Relaxed structures from a DFT study of the (032) twin boundary in C54 TiSi2

They can include metastable forms and reference structures, such as a clean host or a free molecule. Learned potentials proposed many of the starting structures, and made any amorphous part.

One form of the boundary (88 Si and 44 Ti atoms), relaxed in r2SCAN:
132
Lattice="4.7789 0 0 -2.3894 15.2015 0 0 0 25.581" pbc="T T T"
Si 1.136 5.408 0.243
Si 3.505 0.391 0.323
Ti -1.258 10.518 0.315
Si -0.063 8.341 0.845
Si 2.318 3.269 0.857
Ti 2.326 13.419 0.918
Si 3.544 6.199 1.431
Si 1.136 11.224 1.432
Ti 1.113 1.11 1.451
Ti -0.067 4.019 2.011
Si 2.345 9.095 2.042
Si -0.069 14.129 1.999
Si 3.497 1.83 2.529
Ti 1.15 6.935 2.559
Si -1.255 12.01 2.712
Si 2.324 4.756 3.054
Ti -0.045 9.814 3.22
Si 2.308 14.964 3.278
Si 3.557 7.643 3.742
Si 1.122 2.665 3.803
Ti 1.128 12.739 3.8
Ti 2.293 0.438 4.311
Si -0.021 5.546 4.29
Si 2.307 10.422 4.27
Ti 3.469 3.359 4.792
Si 1.111 8.303 4.927
Si -1.261 13.388 4.864
Si -0.136 1.202 5.44
Ti 2.396 6.132 5.407
Si 0.024 11.262 5.531
Si 1.195 3.944 6.112
Ti -1.195 9.08 6.112
Si 1.195 14.055 6.112
Si 2.366 11.262 6.693
Si 2.525 1.202 6.785
Ti -0.006 6.132 6.818
Si 1.279 8.303 7.298
Ti 3.699 3.359 7.432
Si -1.129 13.388 7.361
Ti 0.096 0.438 7.913
Si 2.41 5.546 7.935
Si 0.082 10.422 7.955
Si 1.267 2.665 8.421
Ti 1.262 12.739 8.425
Si -1.168 7.643 8.483
Si 0.081 14.964 8.946
Ti 2.435 9.814 9.005
Si 0.065 4.756 9.17
Si -1.134 12.01 9.513
Si 3.671 1.83 9.696
Ti 1.239 6.935 9.665
Ti 2.457 4.019 10.214
Si 0.045 9.095 10.183
Si 2.459 14.129 10.225
Ti 1.277 1.11 10.774
Si 3.624 6.199 10.793
Si 1.253 11.224 10.792
Ti 0.064 13.419 11.307
Si 0.071 3.269 11.368
Si 2.453 8.341 11.38
Si 3.664 0.391 11.902
Ti -1.131 10.518 11.91
Si 1.254 5.408 11.982
Si 2.449 12.701 12.446
Ti 0.067 7.601 12.508
Si 2.449 2.501 12.569
Si 1.254 9.793 13.033
Ti 3.647 4.684 13.105
Si -1.115 14.811 13.113
Si 2.453 6.861 13.635
Si 0.071 11.933 13.647
Ti 0.064 1.783 13.708
Si 1.253 3.977 14.223
Si -1.155 9.003 14.222
Ti 1.277 14.092 14.242
Si 2.459 1.073 14.79
Si 0.045 6.106 14.833
Ti 2.457 11.183 14.802
Ti 1.239 8.267 15.35
Si -1.107 13.371 15.32
Si 3.645 3.191 15.502
Si 0.065 10.445 15.845
Ti 2.435 5.388 16.01
Si 0.081 0.238 16.069
Si -1.168 7.558 16.533
Ti 1.262 2.463 16.59
Si 1.267 12.536 16.594
Si 0.082 4.779 17.061
Si 2.41 9.656 17.08
Ti 0.096 14.763 17.102
Ti -1.08 11.843 17.583
Si 3.65 1.814 17.654
Si 1.279 6.898 17.717
Ti -0.006 9.07 18.197
Si 2.525 13.999 18.231
Si 2.366 3.94 18.322
Si 1.195 1.146 18.903
Ti 3.584 6.121 18.903
Si 1.195 11.257 18.903
Si 0.024 3.94 19.484
Ti 2.396 9.07 19.609
Si -0.136 13.999 19.575
Si 1.111 6.898 20.089
Si 3.518 1.814 20.151
Ti -1.31 11.843 20.223
Si 2.307 4.779 20.745
Si -0.021 9.656 20.725
Ti 2.293 14.763 20.704
Ti 1.128 2.463 21.216
Si 1.122 12.536 21.212
Si 3.557 7.558 21.273
Si 2.308 0.238 21.737
Ti -0.045 5.388 21.796
Si 2.324 10.445 21.961
Si 3.524 3.191 22.304
Ti 1.15 8.267 22.456
Si -1.282 13.371 22.486
Si -0.069 1.073 23.016
Si 2.345 6.106 22.973
Ti -0.067 11.183 23.004
Si 1.136 3.977 23.583
Si -1.234 9.003 23.584
Ti 1.113 14.092 23.564
Ti 2.326 1.783 24.097
Si -0.063 6.861 24.171
Si 2.318 11.933 24.159
Ti 3.521 4.684 24.7
Si -1.274 14.811 24.693
Si 1.136 9.793 24.773
Si -0.06 2.501 25.237
Ti 2.322 7.601 25.298
Si -0.06 12.701 25.359

One form of the boundary (88 Si and 44 Ti atoms), relaxed in r2SCAN:
132
Lattice="4.7789 0 0 -2.3894 15.2015 0 0 0 25.5812" pbc="T T T"
Si 1.254 5.408 0.242
Si 3.664 0.391 0.321
Ti -1.131 10.518 0.313
Si 2.453 8.341 0.844
Si 0.072 3.269 0.856
Ti 0.064 13.419 0.917
Si 3.624 6.199 1.43
Si 1.253 11.224 1.43
Ti 1.277 1.11 1.45
Ti 2.457 4.019 2.01
Si 0.045 9.095 2.041
Si 2.459 14.129 1.998
Si 3.672 1.83 2.528
Ti 1.239 6.935 2.558
Si -1.134 12.01 2.71
Si 0.065 4.757 3.054
Ti 2.435 9.814 3.218
Si 0.082 14.963 3.277
Si -1.168 7.643 3.741
Si 1.268 2.666 3.802
Ti 1.262 12.738 3.797
Ti 0.098 0.438 4.312
Si 2.411 5.546 4.289
Si 0.082 10.422 4.269
Ti 3.7 3.359 4.791
Si 1.278 8.303 4.926
Si -1.128 13.386 4.862
Si 2.527 1.203 5.439
Ti -0.006 6.132 5.406
Si 2.365 11.263 5.529
Si 1.195 3.944 6.111
Ti -1.195 9.081 6.111
Si 1.195 14.05 6.111
Si 0.024 11.263 6.693
Si -0.137 1.203 6.784
Ti 2.395 6.132 6.817
Si 1.111 8.303 7.297
Ti 3.469 3.359 7.431
Si -1.262 13.386 7.361
Ti 2.291 0.438 7.911
Si -0.021 5.546 7.934
Si 2.307 10.422 7.954
Si 1.122 2.666 8.42
Ti 1.128 12.738 8.425
Si 3.557 7.643 8.481
Si 2.307 14.963 8.946
Ti -0.045 9.814 9.004
Si 2.324 4.757 9.169
Si -1.255 12.01 9.513
Si 3.496 1.83 9.694
Ti 1.15 6.935 9.664
Ti -0.068 4.019 10.212
Si 2.345 9.095 10.182
Si -0.07 14.129 10.225
Ti 1.112 1.11 10.772
Si 3.544 6.199 10.792
Si 1.136 11.224 10.792
Ti 2.325 13.419 11.306
Si 2.318 3.269 11.367
Si -0.063 8.341 11.379
Si 3.504 0.391 11.901
Ti -1.258 10.518 11.909
Si 1.135 5.408 11.981
Si -0.06 12.701 12.445
Ti 2.322 7.601 12.507
Si -0.06 2.501 12.568
Si 1.135 9.793 13.032
Ti 3.521 4.684 13.104
Si -1.275 14.811 13.112
Si -0.063 6.861 13.634
Si 2.318 11.933 13.646
Ti 2.325 1.783 13.707
Si 1.136 3.978 14.221
Si -1.235 9.003 14.221
Ti 1.112 14.092 14.241
Si -0.07 1.072 14.788
Si 2.345 6.106 14.831
Ti -0.068 11.183 14.801
Ti 1.15 8.267 15.349
Si -1.283 13.371 15.319
Si 3.523 3.192 15.5
Si 2.324 10.445 15.844
Ti -0.045 5.388 16.009
Si 2.307 0.238 16.068
Si 3.557 7.558 16.532
Ti 1.128 2.463 16.588
Si 1.122 12.536 16.593
Si 2.307 4.779 17.06
Si -0.021 9.655 17.08
Ti 2.291 14.764 17.102
Ti -1.31 11.842 17.582
Si 3.517 1.815 17.652
Si 1.111 6.898 17.716
Ti 2.395 9.07 18.196
Si -0.137 13.999 18.229
Si 0.024 3.939 18.32
Si 1.195 1.151 18.902
Ti 3.584 6.121 18.902
Si 1.195 11.257 18.902
Si 2.365 3.939 19.484
Ti -0.006 9.07 19.607
Si 2.527 13.999 19.575
Si 1.278 6.898 20.088
Si 3.651 1.815 20.151
Ti -1.079 11.842 20.222
Si 0.082 4.779 20.744
Si 2.411 9.655 20.724
Ti 0.098 14.764 20.702
Ti 1.262 2.463 21.216
Si 1.268 12.536 21.211
Si -1.168 7.558 21.272
Si 0.082 0.238 21.736
Ti 2.435 5.388 21.795
Si 0.065 10.445 21.959
Si 3.645 3.192 22.303
Ti 1.239 8.267 22.455
Si -1.107 13.371 22.485
Si 2.459 1.072 23.015
Si 0.045 6.106 22.972
Ti 2.457 11.183 23.003
Si 1.253 3.978 23.583
Si -1.155 9.003 23.583
Ti 1.277 14.092 23.563
Ti 0.064 1.783 24.097
Si 2.453 6.861 24.17
Si 0.072 11.933 24.157
Ti 3.648 4.684 24.7
Si -1.115 14.811 24.692
Si 1.254 9.793 24.772
Si 2.45 2.501 25.236
Ti 0.067 7.601 25.297
Si 2.45 12.701 25.358

One form of the boundary (88 Si and 44 Ti atoms), relaxed in r2SCAN:
132
Lattice="4.7789 0 0 -2.3894 15.2015 0 0 0 25.5657" pbc="T T T"
Si 0.151 2.491 0.334
Si 2.543 7.528 0.312
Ti 0.135 12.591 0.264
Si 1.35 10.421 0.85
Ti 1.319 0.301 0.863
Si 3.739 5.41 0.965
Si 2.525 13.308 1.368
Ti 2.542 3.224 1.475
Si 0.167 8.314 1.527
Si 3.72 1.044 1.969
Si -1.037 11.187 2.031
Ti 1.37 6.139 2.133
Si 0.154 3.935 2.57
Ti 2.547 9.039 2.622
Si 0.161 14.108 2.565
Si 1.328 1.842 3.22
Si -1.039 6.887 3.224
Ti 1.36 11.948 3.194
Si 0.166 9.754 3.733
Ti -2.243 14.849 3.703
Si 2.605 4.723 3.973
Si -1.041 12.62 4.146
Ti 3.718 2.468 4.3
Si 1.405 7.747 4.513
Si 2.535 0.293 4.771
Ti 0.209 5.467 4.857
Si 2.591 10.587 4.979
Si 1.407 13.433 5.361
Si 1.241 3.103 5.524
Ti -0.913 8.428 5.661
Si 2.539 6.184 6.013
Ti 0.202 11.366 5.976
Si -0.067 1.162 6.162
Si -1.136 13.983 6.446
Si 1.376 9.081 6.712
Ti 3.607 3.961 6.772
Si 0.04 6.24 7.222
Ti 2.306 1.256 7.273
Si 2.445 11.356 7.382
Ti 1.094 13.508 7.903
Si 1.148 3.418 7.972
Si 3.254 8.386 8.125
Si 4.644 0.543 8.459
Si 2.308 5.521 8.485
Ti -0.131 10.546 8.537
Si -1.288 12.816 9.008
Si 3.491 2.625 9.106
Ti 0.959 7.733 9.08
Ti -0.13 4.873 9.561
Si 2.222 9.938 9.648
Si -0.123 14.939 9.63
Ti 1.089 1.916 10.197
Si 3.397 6.996 10.212
Si 1.064 12.03 10.249
Si 2.259 4.111 10.738
Ti 2.267 14.216 10.759
Si -0.166 9.122 10.88
Si 3.464 1.189 11.308
Si 1.035 6.212 11.401
Ti -1.325 11.317 11.391
Si -0.136 3.329 11.942
Si -0.138 13.497 11.906
Ti 2.227 8.39 11.979
Si 1.069 0.424 12.513
Ti 3.427 5.498 12.531
Si 1.055 10.58 12.516
Ti 2.254 2.61 13.047
Si -0.153 7.674 13.095
Si 2.238 12.71 13.117
Si 1.04 4.78 13.632
Ti 1.07 14.901 13.646
Si -1.349 9.792 13.748
Si -0.136 1.893 14.151
Si 2.222 6.888 14.31
Ti -0.153 11.978 14.258
Si 3.426 4.015 14.814
Si -1.33 14.158 14.751
Ti 1.02 9.063 14.916
Si 2.229 1.093 15.348
Ti -0.158 6.162 15.405
Si 2.236 11.267 15.353
Ti 1.03 3.253 15.977
Si 3.428 8.315 16.007
Si 1.061 13.359 16.003
Ti 4.632 0.352 16.486
Si 2.224 5.447 16.516
Si -0.215 10.478 16.756
Si 3.431 2.582 16.929
Ti -1.329 12.734 17.083
Si 0.984 7.455 17.295
Ti 2.18 9.735 17.639
Si -0.146 14.908 17.554
Si -0.201 4.615 17.762
Si 0.982 1.769 18.144
Si 1.148 12.098 18.306
Ti 3.303 6.774 18.444
Ti 2.188 3.836 18.758
Si -0.149 9.018 18.796
Si 2.456 14.04 18.945
Si 3.526 1.219 19.229
Si 1.013 6.12 19.494
Ti -1.218 11.24 19.555
Si 2.349 8.961 20.005
Ti 0.084 13.945 20.055
Si -0.056 3.846 20.165
Ti 1.296 1.693 20.686
Si 1.241 11.783 20.755
Si -0.865 6.816 20.908
Si -2.255 14.658 21.242
Ti 2.52 4.656 21.319
Si 0.082 9.681 21.268
Si 3.677 2.385 21.791
Ti 1.43 7.469 21.862
Si -1.102 12.577 21.889
Ti 2.52 10.329 22.343
Si 2.513 0.262 22.413
Si 0.168 5.264 22.431
Si 1.325 3.171 23.032
Si -1.007 8.205 22.995
Ti 1.3 13.286 22.98
Ti 0.123 0.985 23.542
Si 0.131 11.091 23.521
Si 2.556 6.08 23.663
Si -1.074 14.013 24.091
Ti 3.715 3.885 24.174
Si 1.355 8.989 24.184
Si 2.527 1.704 24.688
Si 2.525 11.872 24.725
Ti 0.162 6.812 24.762
Si 1.335 4.621 25.299
Ti -1.038 9.703 25.314
Si 1.32 14.778 25.296

One form of the boundary (88 Si and 44 Ti atoms), relaxed in r2SCAN:
132
Lattice="4.7789 0 0 -2.3894 15.2015 0 0 0 25.5848" pbc="T T T"
Si 0.023 2.694 0.297
Ti -0.007 12.801 0.254
Si 2.418 7.773 0.376
Ti 1.182 0.499 0.81
Si 1.227 10.655 0.904
Si 3.601 5.63 0.981
Si 2.387 13.509 1.351
Ti 2.421 3.441 1.454
Si 0.031 8.546 1.586
Si 3.573 1.249 1.906
Si -1.161 11.436 2.086
Ti 1.227 6.355 2.152
Si -0.007 14.325 2.547
Si 0.036 4.13 2.556
Ti 2.419 9.269 2.71
Si 1.192 2.036 3.161
Ti 1.224 12.213 3.224
Si 3.609 7.096 3.261
Ti 2.367 15.049 3.616
Si 0.044 10.004 3.785
Si 2.487 4.904 3.948
Ti 3.595 2.653 4.256
Si -1.141 12.901 4.278
Si 1.216 7.967 4.606
Si 2.33 0.471 4.697
Ti 0.1 5.613 4.865
Si 2.462 10.845 4.902
Si 1.209 3.224 5.509
Si 1.371 13.738 5.486
Ti -1.168 8.669 5.652
Si -0.021 1.153 5.94
Si 2.5 6.259 6.047
Ti 0.122 11.537 6.061
Ti 3.682 3.969 6.78
Si -1.085 13.884 6.766
Si 1.193 8.784 6.919
Ti 2.382 1.134 7.198
Si 0.138 6.23 7.31
Si 2.411 10.88 7.355
Si 1.24 3.3 7.955
Ti 1.273 13.26 7.965
Si 3.477 8.129 8.168
Si -0.01 0.41 8.252
Si 2.417 5.365 8.546
Ti -0.007 10.302 8.595
Si -1.123 12.559 8.903
Si 3.609 2.461 9.057
Ti 1.144 7.502 9.235
Ti 0 4.683 9.61
Si 0.005 14.749 9.58
Si 2.358 9.693 9.697
Ti 1.201 1.722 10.136
Si 3.544 6.782 10.303
Si 1.208 11.793 10.285
Ti 2.399 14.014 10.696
Si 2.397 3.896 10.752
Si -0.037 8.908 10.945
Si 3.59 1.001 11.257
Ti -1.184 11.103 11.393
Si 1.166 5.966 11.491
Si 0.006 3.114 11.938
Si -0.006 13.292 11.865
Ti 2.351 8.157 12.038
Si 1.199 0.23 12.47
Ti 3.552 5.259 12.589
Si 1.195 10.355 12.55
Ti 2.396 2.4 13.046
Si 2.367 12.508 13.089
Si -0.028 7.428 13.168
Ti 1.207 14.703 13.603
Si 1.163 4.546 13.697
Si -1.212 9.571 13.774
Si 0.002 1.692 14.143
Ti -0.031 11.761 14.247
Si 2.358 6.656 14.379
Si -1.183 13.953 14.699
Si 3.55 3.765 14.879
Ti 1.162 8.847 14.945
Si 2.396 0.876 15.34
Si 2.354 11.071 15.349
Ti -0.029 5.932 15.502
Ti 1.165 2.989 16.017
Si 1.198 13.166 15.954
Si -1.219 8.106 16.053
Ti 0.022 0.152 16.409
Si 2.345 5.198 16.578
Si -0.097 10.298 16.741
Ti -1.206 12.549 17.048
Si 3.53 2.301 17.07
Si 1.174 7.235 17.399
Si 0.059 14.731 17.489
Si -0.073 4.356 17.695
Ti 2.29 9.588 17.657
Si 1.018 1.464 18.278
Si 1.181 11.978 18.302
Ti 3.557 6.533 18.444
Si 2.411 14.048 18.732
Si -0.11 8.942 18.839
Ti 2.268 3.665 18.854
Si 3.474 1.317 19.558
Ti -1.293 11.233 19.572
Si 1.196 6.417 19.711
Ti 0.007 14.068 19.99
Si -0.022 4.321 20.148
Si 2.252 8.971 20.102
Si 1.15 11.902 20.747
Ti 1.116 1.942 20.758
Si -1.088 7.073 20.96
Si 2.399 14.792 21.044
Si -0.028 9.837 21.338
Ti 2.397 4.899 21.388
Si 3.512 2.642 21.695
Si -1.219 12.741 21.85
Ti 1.246 7.7 22.028
Si 2.385 0.452 22.373
Ti 2.389 10.519 22.402
Si 0.031 5.508 22.489
Ti 1.188 13.479 22.928
Si 1.181 3.409 23.078
Si -1.155 8.42 23.096
Ti -0.01 1.187 23.489
Si -0.007 11.306 23.544
Si 2.427 6.294 23.737
Si -1.2 14.201 24.05
Ti 3.574 4.098 24.185
Si 1.223 9.235 24.284
Si 2.396 1.909 24.657
Si 2.383 12.088 24.731
Ti 0.038 7.044 24.831
Si 1.195 4.846 25.343
Si 1.191 14.971 25.262
Ti -1.162 9.942 25.381

The cleaved cell (88 Si and 44 Ti atoms, net moment 1.3 μB), relaxed in r2SCAN:
132
Lattice="4.7789 0 0 -2.3894 15.2015 0 0 0 38.5812" pbc="T T F"
Si -0.118 1.254 6.602
Ti 2.309 6.01 6.765
Si -2.216 14.177 6.75
Si 1.098 8.109 7.228
Ti 3.555 3.342 7.269
Ti 2.363 0.348 7.736
Si -0.036 5.529 7.683
Si 2.305 10.424 7.877
Si 1.176 2.522 8.313
Si 3.549 7.559 8.351
Ti 1.188 12.682 8.381
Ti -0.03 9.775 8.858
Si 2.329 4.649 8.989
Si 2.354 14.869 8.995
Si -1.201 11.967 9.449
Si 3.558 1.759 9.496
Ti 1.172 6.824 9.567
Ti -0.038 3.958 10.045
Si 2.358 9.06 9.982
Si -0.052 14.106 10.039
Si 3.557 6.141 10.626
Ti 1.158 1.072 10.666
Si 1.163 11.157 10.667
Si 2.364 3.216 11.229
Si -0.044 8.279 11.236
Ti 2.341 13.351 11.196
Si 3.53 0.334 11.785
Ti -1.236 10.454 11.768
Si 1.151 5.331 11.851
Si -0.039 12.638 12.311
Si -0.04 2.447 12.435
Ti 2.342 7.531 12.371
Si 1.155 9.719 12.911
Ti 3.537 4.618 12.984
Si -1.247 14.749 12.989
Si -0.04 6.794 13.497
Si 2.334 11.864 13.511
Ti 2.351 1.722 13.58
Si 1.155 3.914 14.099
Si -1.217 8.938 14.084
Ti 1.134 14.03 14.11
Si -0.047 1.013 14.662
Si 2.362 6.044 14.701
Ti -0.05 11.114 14.676
Ti 1.165 8.2 15.225
Si -1.259 13.312 15.181
Si 3.545 3.125 15.379
Si 2.342 10.381 15.715
Si 2.335 0.174 15.943
Ti -0.029 5.329 15.874
Si 3.57 7.497 16.403
Ti 1.148 2.398 16.465
Si 1.143 12.482 16.453
Si 2.322 4.715 16.928
Si -0.009 9.596 16.951
Ti 2.325 14.699 16.968
Ti -1.291 11.784 17.449
Si 3.54 1.745 17.528
Si 1.13 6.829 17.585
Ti 2.409 9.01 18.068
Si -0.113 13.937 18.115
Si 0.035 3.875 18.191
Si 1.21 1.069 18.775
Ti 3.594 6.055 18.771
Si 1.209 11.203 18.776
Si 2.377 3.869 19.347
Ti 0.004 9.012 19.475
Si 2.527 13.956 19.453
Si 3.66 1.751 20.025
Si 1.281 6.831 19.958
Ti -1.074 11.795 20.092
Si 0.092 4.711 20.611
Si 2.421 9.604 20.595
Ti 0.095 14.712 20.593
Ti 1.273 2.401 21.088
Si -1.163 7.497 21.136
Si 1.272 12.488 21.087
Si 0.083 0.187 21.622
Ti 2.444 5.322 21.658
Si 0.071 10.392 21.829
Si 3.657 3.13 22.183
Ti 1.244 8.208 22.317
Si -1.107 13.322 22.367
Si 0.055 6.036 22.829
Si 2.462 1.023 22.901
Ti 2.46 11.129 22.875
Si -1.149 8.945 23.442
Ti 1.277 14.042 23.448
Si 1.274 3.916 23.461
Ti 0.071 1.727 23.989
Si 2.464 6.792 24.019
Si 0.076 11.881 24.036
Ti 3.667 4.619 24.58
Si 1.255 9.731 24.636
Si -1.116 14.761 24.587
Si 2.463 2.435 25.131
Ti 0.082 7.528 25.134
Si 2.45 12.659 25.239
Si 1.278 5.345 25.695
Ti -1.145 10.458 25.744
Si 3.676 0.341 25.805
Si 0.09 3.202 26.328
Si 2.47 8.25 26.259
Ti 0.059 13.382 26.385
Ti 1.292 1.035 26.944
Si 3.678 6.142 26.881
Si 1.247 11.189 26.868
Si 0.052 9.002 27.416
Ti 2.502 3.971 27.452
Si 2.435 14.092 27.514
Ti 1.289 6.895 28.041
Si 3.668 1.802 28.08
Si -1.176 11.992 28.142
Si 0.127 4.702 28.537
Ti 2.442 9.74 28.584
Si 0.1 14.888 28.825
Si 1.287 2.597 29.204
Si -1.077 7.597 29.194
Ti 1.204 12.645 29.263
Si 2.554 5.503 29.639
Si 0.033 10.347 29.57
Ti 0.074 0.458 29.877
Ti 3.728 3.389 30.378
Si 1.241 8.385 30.435
Si -1.235 13.339 30.384
Si 2.366 1.259 30.914
Ti 0.205 6.09 30.873
Si 2.292 11.115 30.902
Ti -1.164 9.115 31.398
Si 1.339 3.597 31.49
Si -0.036 11.616 31.66
Si 2.665 5.514 31.979

The cleaved cell (88 Si and 44 Ti atoms, net moment 0.6 μB), relaxed in r2SCAN with forces of up to 0.11 eV/Å left:
132
Lattice="4.7789 0 0 -2.3894 15.2015 0 0 0 38.5812" pbc="T T F"
Si 1.04 3.894 6.569
Ti 2.365 6.043 7.068
Si 2.216 14.773 7.122
Si -1.287 12.756 7.523
Ti 3.539 3.342 7.58
Si 1.055 8.108 7.556
Si 0.008 5.53 8.064
Si 2.373 10.581 8.138
Ti 2.23 0.254 8.179
Si 1.201 2.599 8.677
Si 3.544 7.605 8.699
Ti 1.107 12.791 8.716
Ti -0.028 9.842 9.153
Si 2.36 4.672 9.357
Si 2.255 14.939 9.451
Si 3.51 1.833 9.834
Si -1.243 12.029 9.847
Ti 1.196 6.865 9.916
Si 2.358 9.097 10.339
Ti -0.023 3.995 10.448
Si -0.094 14.129 10.521
Ti 1.139 1.126 11.047
Si 3.576 6.178 10.977
Si 1.149 11.212 10.995
Si 2.369 3.25 11.62
Si -0.04 8.324 11.574
Ti 2.316 13.397 11.602
Ti -1.249 10.479 12.14
Si 3.523 0.379 12.186
Si 1.174 5.383 12.215
Ti 2.357 7.587 12.711
Si -0.049 12.655 12.721
Si -0.041 2.489 12.817
Si 1.144 9.768 13.262
Ti 3.553 4.664 13.355
Si -1.252 14.784 13.382
Si -0.031 6.849 13.849
Si 2.335 11.889 13.904
Ti 2.345 1.769 13.959
Si 1.163 3.964 14.472
Si -1.222 8.974 14.456
Ti 1.134 14.064 14.497
Si -0.051 1.054 15.042
Si 2.366 6.097 15.059
Ti -0.048 11.148 15.055
Ti 1.163 8.248 15.585
Si -1.263 13.345 15.571
Si 3.546 3.173 15.752
Si 2.347 10.416 16.095
Ti -0.025 5.375 16.243
Si 2.326 0.216 16.32
Ti 1.148 2.448 16.837
Si 3.572 7.545 16.764
Si 1.144 12.513 16.84
Si 2.327 4.768 17.295
Si -0.001 9.629 17.332
Ti 2.313 14.74 17.356
Ti -1.289 11.815 17.834
Si 3.538 1.797 17.9
Si 1.126 6.882 17.954
Ti 2.42 9.043 18.446
Si -0.117 13.969 18.482
Si 0.038 3.926 18.561
Ti 3.602 6.105 19.141
Si 1.221 1.126 19.151
Si 1.223 11.239 19.155
Si 2.384 3.916 19.716
Si 2.548 13.985 19.83
Ti 0.02 9.056 19.861
Si 1.296 6.877 20.33
Si 3.676 1.801 20.401
Ti -1.052 11.833 20.473
Si 0.102 4.761 20.984
Si 2.435 9.647 20.972
Ti 0.12 14.752 20.951
Ti 1.286 2.449 21.463
Si -1.15 7.539 21.513
Si 1.291 12.529 21.467
Si 0.103 0.227 21.991
Ti 2.455 5.367 22.035
Si 0.089 10.434 22.207
Si 3.669 3.175 22.555
Ti 1.257 8.251 22.694
Si -1.083 13.364 22.74
Si 0.067 6.081 23.208
Si 2.479 1.062 23.27
Ti 2.479 11.172 23.256
Si 1.282 3.965 23.837
Si -1.135 8.989 23.823
Ti 1.296 14.082 23.82
Ti 0.085 1.767 24.352
Si 2.475 6.84 24.404
Si 0.097 11.92 24.411
Ti 3.675 4.666 24.95
Si 1.277 9.77 25.016
Si -1.098 14.797 24.952
Si 2.478 2.481 25.501
Ti 0.091 7.573 25.515
Si 2.47 12.698 25.618
Si 1.285 5.397 26.079
Ti -1.117 10.498 26.132
Si 3.688 0.374 26.157
Si 0.1 3.249 26.684
Si 2.478 8.294 26.656
Ti 0.078 13.415 26.745
Si 1.272 11.223 27.249
Ti 1.297 1.088 27.311
Si 3.691 6.191 27.266
Ti 2.512 4.029 27.819
Si 0.076 9.033 27.807
Si 2.461 14.141 27.884
Si 3.663 1.84 28.406
Ti 1.32 6.931 28.475
Si -1.15 12.026 28.516
Si 0.103 4.738 28.892
Ti 2.474 9.775 28.984
Si 0.108 14.933 29.151
Si 1.269 2.671 29.467
Ti 1.219 12.708 29.621
Si -1.053 7.643 29.653
Si 0.089 10.392 29.944
Si 2.623 5.574 30.175
Ti 0.068 0.573 30.28
Ti 3.629 3.362 30.661
Si -1.215 13.431 30.735
Si 1.313 8.382 30.877
Ti 0.263 6.052 31.138
Si 2.466 1.047 31.297
Si 2.319 11.211 31.268
Si 1.126 2.928 31.802
Ti -1.099 9.257 31.788
Si -0.007 11.708 32.013
